Relaxed crystal structures

SrCo2C2 (I4/mmm), relaxed in r2SCAN:
{"group": "I4/mmm", "cell": {"a": 3.359, "c": 10.855}, "sites": [["Sr", "2a", 0, 0, 0], ["Co", "4d", 0, 0.5, 0.25], ["C", "4e", 0, 0, 0.3365]]}

YCoC (P42/mmc), no spin, relaxed in r2SCAN:
{"group": "P4_2/mmc", "cell": {"a": 3.587, "c": 6.984}, "sites": [["Y", "2e", 0, 0, 0.25], ["Co", "2b", 0.5, 0.5, 0], ["C", "2c", 0, 0.5, 0]]}

CaCoC (P42/mmc), no spin, relaxed in r2SCAN:
{"group": "P4_2/mmc", "cell": {"a": 3.565, "c": 7.364}, "sites": [["Ca", "2e", 0, 0, 0.25], ["Co", "2b", 0.5, 0.5, 0], ["C", "2c", 0, 0.5, 0]]}

LiLu3Co2C3 (Cccm), relaxed in r2SCAN:
{"group": "Cccm", "cell": {"a": 15.598, "b": 5.187, "c": 6.488}, "sites": [["Lu", "4b", 0, 0.5, 0.25], ["Lu", "8g", 0.1696, 0, 0.25], ["Li", "4c", 0, 0, 0], ["Co", "8l", 0.1676, 0.4943, 0], ["C", "8l", 0.0859, 0.7434, 0], ["C", "4e", 0.25, 0.25, 0]]}

LiLu3Co2C3 (Cccm), no spin, relaxed in r2SCAN:
{"group": "Cccm", "cell": {"a": 15.439, "b": 5.131, "c": 6.518}, "sites": [["Lu", "4b", 0, 0.5, 0.25], ["Lu", "8g", 0.1705, 0, 0.25], ["Li", "4c", 0, 0, 0], ["Co", "8l", 0.1686, 0.4907, 0], ["C", "8l", 0.0867, 0.7394, 0], ["C", "4e", 0.25, 0.25, 0]]}

Sc3Co2NiC3 (Cccm), relaxed in r2SCAN:
{"group": "Cccm", "cell": {"a": 15.038, "b": 5.018, "c": 6.193}, "sites": [["Sc", "4b", 0, 0.5, 0.25], ["Sc", "8g", 0.1663, 0, 0.25], ["Ni", "4c", 0, 0, 0], ["Co", "8l", 0.167, 0.5004, 0], ["C", "8l", 0.0835, 0.7486, 0], ["C", "4e", 0.25, 0.25, 0]]}

Sc3Co2CuC3 (Cccm), relaxed in r2SCAN:
{"group": "Cccm", "cell": {"a": 15.253, "b": 5.062, "c": 6.14}, "sites": [["Sc", "4b", 0, 0.5, 0.25], ["Sc", "8g", 0.1683, 0, 0.25], ["Cu", "4c", 0, 0, 0], ["Co", "8l", 0.1676, 0.4979, 0], ["C", "8l", 0.0847, 0.7461, 0], ["C", "4e", 0.25, 0.25, 0]]}

Sc3Co2NiC3 (Cccm), no spin, relaxed in r2SCAN:
{"group": "Cccm", "cell": {"a": 14.964, "b": 4.987, "c": 6.188}, "sites": [["Sc", "4b", 0, 0.5, 0.25], ["Sc", "8g", 0.1677, 0, 0.25], ["Ni", "4c", 0, 0, 0], ["Co", "8l", 0.1667, 0.4992, 0], ["C", "8l", 0.0839, 0.7481, 0], ["C", "4e", 0.25, 0.25, 0]]}

Sc3Co2NiC3 (Ama2), relaxed in r2SCAN:
{"group": "Ama2", "cell": {"a": 6.149, "b": 15.126, "c": 5.034}, "sites": [["Sc", "4a", 0, 0, 0.5], ["Sc", "8c", -0.001, 0.1666, -0.002], ["Co", "4b", 0.25, 0.0008, 1.0012], ["Co", "4b", 0.25, 0.1663, 0.4972], ["Ni", "4b", 0.25, 0.3332, -0.0043], ["C", "4b", 0.25, 0.0833, 0.75], ["C", "4b", 0.25, 0.2498, 0.2474], ["C", "4b", 0.25, 0.4174, 0.7473]]}

Sc3Co2ZnC3 (Cccm), relaxed in r2SCAN:
{"group": "Cccm", "cell": {"a": 15.32, "b": 5.125, "c": 6.13}, "sites": [["Sc", "4b", 0, 0.5, 0.25], ["Sc", "8g", 0.1701, 0, 0.25], ["Zn", "4c", 0, 0, 0], ["Co", "8l", 0.1671, 0.4934, 0], ["C", "8l", 0.0856, 0.7456, 0], ["C", "4e", 0.25, 0.25, 0]]}

Sc3MnCo2C3 (Cccm), relaxed in r2SCAN:
{"group": "Cccm", "cell": {"a": 15.302, "b": 5.123, "c": 6.143}, "sites": [["Sc", "4b", 0, 0.5, 0.25], ["Sc", "8g", 0.1698, 0, 0.25], ["Mn", "4c", 0, 0, 0], ["Co", "8l", 0.1658, 0.4933, 0], ["C", "8l", 0.0854, 0.7457, 0], ["C", "4e", 0.25, 0.25, 0]]}
